Relaxed structures: R-3m Sb2Te3(0001) on P-3m1 La2O3(01-11)

7 cells of Sb2Te3(0001) on 4 of La2O3(01-11), with [10-10] along [1-213]; the film is strained by +1.9% and −3.5% in the plane and +0.9% along its normal. The learned potential PET-MAD placed the film on the substrate, for up to three pairs of terminations. DFT then relaxed up to 6 Å on each side of the interface, with the rest of the substrate held and the rest of the film rigid, and the same atoms of each slab alone.

The strained slab of R-3m Sb2Te3(0001) alone (42 Sb and 63 Te atoms), relaxed in r2SCAN+rVV10:
105
Lattice="-1.9621 6.9629 0 -13.7343 -6.9629 0 0 0 43.2" pbc="T T F"
Te -10.257 -3.951 7.442
Te -6.053 -2.955 7.443
Te -13.339 -0.966 7.445
Te -9.133 0.031 7.444
Te -4.929 1.021 7.442
Te -0.727 2.016 7.439
Te -3.808 5.003 7.441
Sb -12.652 -3.304 9.146
Sb -8.449 -2.308 9.147
Sb -4.242 -1.314 9.147
Sb -11.531 0.676 9.146
Sb -7.323 1.672 9.147
Sb -3.122 2.664 9.146
Sb -2.001 6.645 9.147
Te -11.945 -5.65 11.137
Te -10.825 -1.669 11.136
Te -6.62 -0.674 11.136
Te -2.416 0.32 11.136
Te -9.702 2.31 11.135
Te -5.496 3.304 11.137
Te -1.294 4.3 11.136
Sb -10.101 -4.022 13.119
Sb -13.185 -1.037 13.119
Sb -8.98 -0.043 13.119
Sb -4.776 0.952 13.119
Sb -0.572 1.947 13.119
Sb -7.859 3.936 13.119
Sb -3.655 4.931 13.119
Te -12.512 -3.368 14.832
Te -8.308 -2.373 14.832
Te -4.103 -1.379 14.832
Te -11.391 0.611 14.832
Te -7.187 1.606 14.832
Te -2.982 2.6 14.832
Te -1.861 6.579 14.832
Te -11.952 -5.648 17.899
Te -10.831 -1.669 17.899
Te -6.626 -0.674 17.899
Te -2.422 0.32 17.899
Te -9.709 2.31 17.899
Te -5.505 3.304 17.899
Te -1.301 4.299 17.899
Sb -10.161 -4 19.612
Sb -5.956 -3.005 19.612
Sb -13.244 -1.016 19.612
Sb -9.04 -0.021 19.612
Sb -4.835 0.974 19.612
Sb -0.631 1.969 19.612
Sb -3.714 4.953 19.612
Te -12.558 -3.35 21.602
Te -8.354 -2.355 21.602
Te -4.149 -1.36 21.602
Te -11.437 0.629 21.602
Te -7.232 1.624 21.602
Te -3.028 2.618 21.602
Te -1.907 6.597 21.602
Sb -11.877 -5.679 23.593
Sb -10.756 -1.701 23.593
Sb -6.551 -0.706 23.593
Sb -2.347 0.289 23.593
Sb -9.634 2.278 23.593
Sb -5.43 3.273 23.593
Sb -1.226 4.268 23.593
Te -10.083 -4.031 25.306
Te -13.166 -1.047 25.306
Te -8.962 -0.052 25.306
Te -4.757 0.942 25.306
Te -0.553 1.937 25.306
Te -7.841 3.927 25.306
Te -3.636 4.921 25.306
Te -12.606 -3.327 28.373
Te -8.401 -2.332 28.373
Te -4.197 -1.337 28.373
Te -11.485 0.652 28.373
Te -7.28 1.647 28.373
Te -3.076 2.641 28.373
Te -1.955 6.62 28.373
Sb -11.936 -5.657 30.086
Sb -10.815 -1.679 30.086
Sb -6.61 -0.684 30.086
Sb -2.406 0.311 30.086
Sb -9.694 2.3 30.086
Sb -5.489 3.295 30.086
Sb -1.285 4.29 30.086
Te -10.094 -4.03 32.065
Te -13.177 -1.045 32.065
Te -8.972 -0.051 32.065
Te -4.768 0.944 32.065
Te -0.564 1.939 32.065
Te -7.851 3.928 32.065
Te -3.647 4.923 32.065
Sb -12.47 -3.392 34.054
Sb -8.266 -2.397 34.054
Sb -4.062 -1.402 34.054
Sb -15.554 -0.408 34.054
Sb -11.349 0.587 34.054
Sb -7.145 1.582 34.054
Sb -2.941 2.576 34.054
Te -11.782 -5.73 35.761
Te -14.865 -2.746 35.761
Te -10.661 -1.751 35.761
Te -6.457 -0.757 35.761
Te -2.252 0.238 35.761
Te -9.54 2.227 35.761
Te -5.335 3.222 35.761
